Relaxed surfaces of LaFe2H6 (P6/mmm)

Miller indices refer to the conventional cell with roughly a = 4.5 Å, c = 4.5 Å. A slab's termination, or an adsorbate's site, needn't be the most stable one. Unless it was free, the lattice is the bulk crystal's, which may come from another functional.

A (10-11) slab (16 Fe, 48 H and 8 La atoms), relaxed in r2SCAN:
72
Lattice="4.4543 0 0 0 11.9894 0 0 0 26.0217" pbc="T T F"
H 0 5.017 7.579
H 2.227 11.012 7.579
H 1.118 2.206 7.778
H 3.336 2.206 7.778
H 1.109 8.201 7.778
H 3.345 8.201 7.778
Fe 0 3.391 8.215
Fe 2.227 9.386 8.215
La 0 0.024 8.64
La 2.227 6.019 8.64
Fe 2.227 2.585 9.058
Fe 0 8.58 9.058
H 2.227 0.896 9.317
H 1.144 3.897 9.343
H 3.311 3.897 9.343
H 0 6.891 9.317
H 1.084 9.891 9.343
H 3.371 9.891 9.343
H 2.227 2.609 10.784
H 1.124 5.662 10.814
H 3.331 5.662 10.814
H 0 8.604 10.784
H 1.104 11.657 10.814
H 3.351 11.657 10.814
Fe 2.227 0.924 11.044
Fe 0 6.919 11.044
La 0 3.502 11.521
La 2.227 9.496 11.521
Fe 0 0.105 12.018
Fe 2.227 6.1 12.018
H 1.107 1.361 12.249
H 3.347 1.361 12.249
H 1.12 7.356 12.249
H 3.334 7.356 12.249
H 2.227 4.429 12.307
H 0 10.424 12.307
H 0 0.113 13.715
H 2.227 6.108 13.715
H 1.12 3.181 13.772
H 3.334 3.181 13.772
H 1.107 9.176 13.772
H 3.347 9.176 13.772
Fe 2.227 4.437 14.003
Fe 0 10.432 14.003
La 2.227 1.041 14.501
La 0 7.035 14.501
Fe 0 3.618 14.978
Fe 2.227 9.613 14.978
H 0 1.933 15.238
H 1.124 4.875 15.208
H 3.331 4.875 15.208
H 2.227 7.928 15.238
H 1.104 10.87 15.208
H 3.351 10.87 15.208
H 1.084 0.646 16.678
H 3.371 0.646 16.678
H 0 3.646 16.705
H 1.144 6.64 16.678
H 3.311 6.64 16.678
H 2.227 9.641 16.705
Fe 0 1.957 16.964
Fe 2.227 7.952 16.964
La 2.227 4.518 17.382
La 0 10.513 17.382
Fe 2.227 1.151 17.806
Fe 0 7.146 17.806
H 1.109 2.337 18.243
H 3.345 2.337 18.243
H 1.118 8.331 18.243
H 3.336 8.331 18.243
H 0 5.52 18.443
H 2.227 11.515 18.443

A (11-22) slab (28 Fe, 84 H and 14 La atoms), relaxed in r2SCAN:
126
Lattice="7.7151 0 0 0 12.7901 0 0 0 26.7755" pbc="T T F"
H 0 2.64 7.66
H 0 9.035 7.66
H 1.957 4.733 8.37
H 5.758 4.733 8.37
H 1.957 11.128 8.37
H 5.758 11.128 8.37
H 1.954 1.67 8.567
H 5.761 1.67 8.567
H 1.954 8.065 8.567
H 5.761 8.065 8.567
Fe 1.212 3.2 8.746
Fe 6.503 3.2 8.746
Fe 1.212 9.596 8.746
Fe 6.503 9.596 8.746
La 0 0.045 8.774
La 0 6.44 8.774
H 3.858 0.876 9.399
H 3.858 7.271 9.399
H 0 4.13 9.51
H 0 10.525 9.51
La 3.858 4.846 10.122
La 3.858 11.241 10.122
H 1.93 0.069 10.21
H 5.785 0.069 10.21
Fe 2.566 1.644 10.169
Fe 5.149 1.644 10.169
H 1.997 3.237 10.238
H 5.718 3.237 10.238
H 1.93 6.464 10.21
H 5.785 6.464 10.21
Fe 2.566 8.039 10.169
Fe 5.149 8.039 10.169
H 1.997 9.632 10.238
H 5.718 9.632 10.238
H 3.858 2.416 10.928
H 3.858 8.811 10.928
H 0 5.692 11.047
H 0 12.087 11.047
Fe 1.29 0.096 11.8
Fe 6.425 0.096 11.8
H 1.942 1.667 11.768
H 5.774 1.667 11.768
La 0 3.28 11.803
H 1.95 4.926 11.824
H 5.765 4.926 11.824
Fe 1.29 6.491 11.8
Fe 6.425 6.491 11.8
H 1.942 8.062 11.768
H 5.774 8.062 11.768
La 0 9.675 11.803
H 1.95 11.321 11.824
H 5.765 11.321 11.824
H 0 0.906 12.564
H 3.858 4.165 12.587
H 0 7.301 12.564
H 3.858 10.56 12.587
H 1.951 0.107 13.364
H 5.765 0.107 13.364
La 3.858 1.741 13.388
H 1.951 3.375 13.412
H 5.765 3.375 13.412
Fe 2.578 4.939 13.388
Fe 5.138 4.939 13.388
H 1.951 6.502 13.364
H 5.765 6.502 13.364
La 3.858 8.136 13.388
H 1.951 9.77 13.412
H 5.765 9.77 13.412
Fe 2.578 11.334 13.388
Fe 5.138 11.334 13.388
H 0 2.576 14.212
H 3.858 5.712 14.188
H 0 8.971 14.212
H 3.858 12.107 14.188
La 0 0.202 14.972
H 1.942 1.815 15.008
H 5.774 1.815 15.008
Fe 1.29 3.386 14.976
Fe 6.425 3.386 14.976
H 1.95 4.951 14.951
H 5.765 4.951 14.951
La 0 6.597 14.972
H 1.942 8.21 15.008
H 5.774 8.21 15.008
Fe 1.29 9.781 14.976
Fe 6.425 9.781 14.976
H 1.95 11.346 14.951
H 5.765 11.346 14.951
H 0 4.186 15.729
H 0 10.581 15.729
H 3.858 1.066 15.847
H 3.858 7.461 15.847
H 1.997 0.246 16.537
H 5.718 0.246 16.537
H 1.997 6.641 16.537
H 5.718 6.641 16.537
Fe 2.566 1.839 16.606
Fe 5.149 1.839 16.606
H 1.93 3.414 16.565
H 5.785 3.414 16.565
Fe 2.566 8.234 16.606
Fe 5.149 8.234 16.606
H 1.93 9.809 16.565
H 5.785 9.809 16.565
La 3.858 5.031 16.654
La 3.858 11.426 16.654
H 0 5.747 17.266
H 0 12.142 17.266
H 3.858 2.607 17.376
H 3.858 9.002 17.376
Fe 1.212 0.282 18.03
Fe 6.503 0.282 18.03
La 0 3.438 18.001
Fe 1.212 6.677 18.03
Fe 6.503 6.677 18.03
La 0 9.833 18.001
H 1.954 1.812 18.209
H 5.761 1.812 18.209
H 1.954 8.207 18.209
H 5.761 8.207 18.209
H 1.957 5.144 18.405
H 5.758 5.144 18.405
H 1.957 11.539 18.405
H 5.758 11.539 18.405
H 0 0.843 19.116
H 0 7.238 19.116

A (0001) slab (16 Fe, 48 H and 8 La atoms), relaxed in r2SCAN:
72
Lattice="4.4543 0 0 0 7.7151 0 0 0 33.9945" pbc="T T F"
La 0 0 8.279
H 2.227 0 8.945
H 1.119 2.017 8.993
H 3.335 2.017 8.993
H 1.119 5.698 8.993
H 3.335 5.698 8.993
H 0 3.858 9.078
Fe 2.227 1.282 10.091
Fe 0 2.563 10.123
Fe 0 5.152 10.123
Fe 2.227 6.434 10.091
H 2.227 0 11.244
H 1.119 1.949 11.226
H 3.336 1.949 11.226
H 0 3.858 11.198
H 1.119 5.766 11.226
H 3.336 5.766 11.226
La 0 0 12.406
La 2.227 3.858 12.384
H 2.227 0 13.597
H 1.115 1.929 13.594
H 3.34 1.929 13.594
H 0 3.858 13.591
H 1.115 5.786 13.594
H 3.34 5.786 13.594
Fe 2.227 1.287 14.703
Fe 0 2.572 14.704
Fe 0 5.143 14.704
Fe 2.227 6.428 14.703
H 2.227 0 15.812
H 1.115 1.93 15.814
H 3.339 1.93 15.814
H 0 3.858 15.815
H 1.115 5.786 15.814
H 3.339 5.786 15.814
La 0 0 16.999
La 2.227 3.858 16.997
H 2.227 0 18.181
H 1.112 1.928 18.181
H 3.342 1.928 18.181
H 0 3.858 18.183
H 1.112 5.787 18.181
H 3.342 5.787 18.181
Fe 2.227 1.285 19.291
Fe 0 2.571 19.292
Fe 0 5.144 19.292
Fe 2.227 6.43 19.291
H 2.227 0 20.405
H 1.113 1.928 20.401
H 3.342 1.928 20.401
H 0 3.858 20.398
H 1.113 5.787 20.401
H 3.342 5.787 20.401
La 0 0 21.611
La 2.227 3.858 21.589
H 2.227 0 22.797
H 1.109 1.908 22.769
H 3.346 1.908 22.769
H 0 3.858 22.751
H 1.109 5.807 22.769
H 3.346 5.807 22.769
Fe 2.227 1.295 23.872
Fe 0 2.576 23.904
Fe 0 5.139 23.904
Fe 2.227 6.42 23.872
H 2.227 0 24.918
H 1.108 1.841 25.002
H 3.346 1.841 25.002
H 1.108 5.874 25.002
H 3.346 5.874 25.002
H 0 3.858 25.05
La 2.227 3.858 25.716

A (11-23) slab (36 Fe, 108 H and 18 La atoms, net moment 0.5 μB), relaxed in r2SCAN:
162
Lattice="7.7151 0 0 0 16.2108 0 0 0 27.5577" pbc="T T F"
H 3.858 7.363 7.711
H 0 15.559 7.721
H 1.822 6.219 8.34
H 5.894 6.219 8.34
La 3.858 4.898 8.421
H 1.954 14.233 8.479
H 5.762 14.233 8.479
H 1.985 1.084 8.835
H 5.731 1.084 8.835
H 1.891 9.154 8.842
H 5.824 9.154 8.842
Fe 2.635 7.601 8.909
Fe 5.08 7.601 8.909
Fe 1.211 15.697 8.915
Fe 6.504 15.697 8.915
H 0 5.071 9.048
H 3.858 13.235 9.044
La 3.858 10.751 9.532
La 0 2.483 9.567
H 1.901 4.152 9.614
H 5.814 4.152 9.614
H 1.901 12.309 9.663
H 5.815 12.309 9.663
H 3.858 8.32 9.844
H 0 0.202 9.879
Fe 1.295 5.727 9.937
Fe 6.42 5.727 9.937
Fe 2.566 13.831 9.976
Fe 5.149 13.831 9.976
H 3.858 3.238 10.247
H 0 11.382 10.296
H 1.863 7.302 10.373
H 5.852 7.302 10.373
H 2.008 15.365 10.351
H 5.707 15.365 10.351
La 3.858 0.702 10.585
La 0 8.904 10.587
H 0 6.32 10.85
H 3.858 14.447 10.896
H 1.939 2.316 10.991
H 5.776 2.316 10.991
H 1.935 10.441 10.962
H 5.78 10.441 10.962
Fe 2.579 3.884 11.201
Fe 5.136 3.884 11.201
Fe 1.287 11.97 11.23
Fe 6.428 11.97 11.23
H 1.909 5.422 11.512
H 5.806 5.422 11.512
H 1.923 13.526 11.509
H 5.792 13.526 11.509
H 3.858 9.543 11.637
H 0 1.403 11.69
La 3.858 7.034 11.932
La 0 15.085 11.874
H 3.858 4.501 12.136
H 0 12.61 12.127
H 1.92 8.63 12.238
H 5.795 8.63 12.238
H 1.928 0.528 12.258
H 5.787 0.528 12.258
Fe 1.293 2.083 12.534
Fe 6.422 2.083 12.534
Fe 2.566 10.173 12.534
Fe 5.149 10.173 12.534
H 1.955 3.611 12.788
H 5.76 3.611 12.788
H 0 7.728 12.833
H 1.915 11.728 12.801
H 5.8 11.728 12.801
H 3.858 15.831 12.847
La 3.858 13.299 13.08
La 0 5.198 13.166
H 0 2.717 13.442
H 3.858 10.824 13.435
H 1.909 6.778 13.484
H 5.807 6.778 13.484
H 1.946 14.892 13.49
H 5.769 14.892 13.49
Fe 2.575 0.225 13.779
Fe 5.14 0.225 13.779
Fe 1.279 8.33 13.779
Fe 6.436 8.33 13.779
H 1.946 1.768 14.068
H 5.769 1.768 14.068
H 3.858 5.836 14.123
H 1.909 9.883 14.074
H 5.807 9.883 14.074
H 0 13.943 14.115
La 0 11.462 14.392
La 3.858 3.361 14.478
H 3.858 0.83 14.71
H 0 8.933 14.724
H 1.915 4.932 14.757
H 5.8 4.932 14.757
H 1.955 13.049 14.77
H 5.76 13.049 14.77
Fe 2.566 6.488 15.024
Fe 5.149 6.488 15.024
Fe 1.293 14.577 15.024
Fe 6.422 14.577 15.024
H 1.92 8.031 15.32
H 5.795 8.031 15.32
H 1.928 16.132 15.3
H 5.787 16.132 15.3
H 0 4.05 15.43
H 3.858 12.159 15.422
La 3.858 9.626 15.626
La 0 1.576 15.684
H 3.858 7.118 15.921
H 0 15.258 15.868
H 1.923 3.134 16.048
H 5.792 3.134 16.048
H 1.909 11.238 16.046
H 5.806 11.238 16.046
Fe 1.287 4.69 16.327
Fe 6.428 4.69 16.327
Fe 2.579 12.777 16.357
Fe 5.136 12.777 16.357
H 1.935 6.22 16.595
H 5.78 6.22 16.595
H 1.939 14.345 16.567
H 5.776 14.345 16.567
H 3.858 2.214 16.662
H 0 10.341 16.707
La 0 7.756 16.971
La 3.858 15.959 16.973
H 2.008 1.296 17.207
H 5.707 1.296 17.207
H 1.863 9.359 17.185
H 5.852 9.359 17.185
H 0 5.278 17.261
H 3.858 13.423 17.311
Fe 2.566 2.83 17.582
Fe 5.149 2.83 17.582
Fe 1.295 10.933 17.621
Fe 6.42 10.933 17.621
H 0 0.248 17.679
H 3.858 8.341 17.714
H 1.901 4.351 17.895
H 5.815 4.351 17.895
H 1.901 12.509 17.943
H 5.814 12.509 17.943
La 3.858 5.91 18.025
La 0 14.177 17.991
H 3.858 3.425 18.514
H 0 11.589 18.51
Fe 1.211 0.964 18.643
Fe 6.504 0.964 18.643
Fe 2.635 9.059 18.648
Fe 5.08 9.059 18.648
H 1.891 7.507 18.715
H 5.824 7.507 18.715
H 1.985 15.577 18.723
H 5.731 15.577 18.723
H 1.954 2.428 19.078
H 5.762 2.428 19.078
La 3.858 11.762 19.137
H 1.822 10.442 19.218
H 5.894 10.442 19.218
H 0 1.101 19.837
H 3.858 9.297 19.847
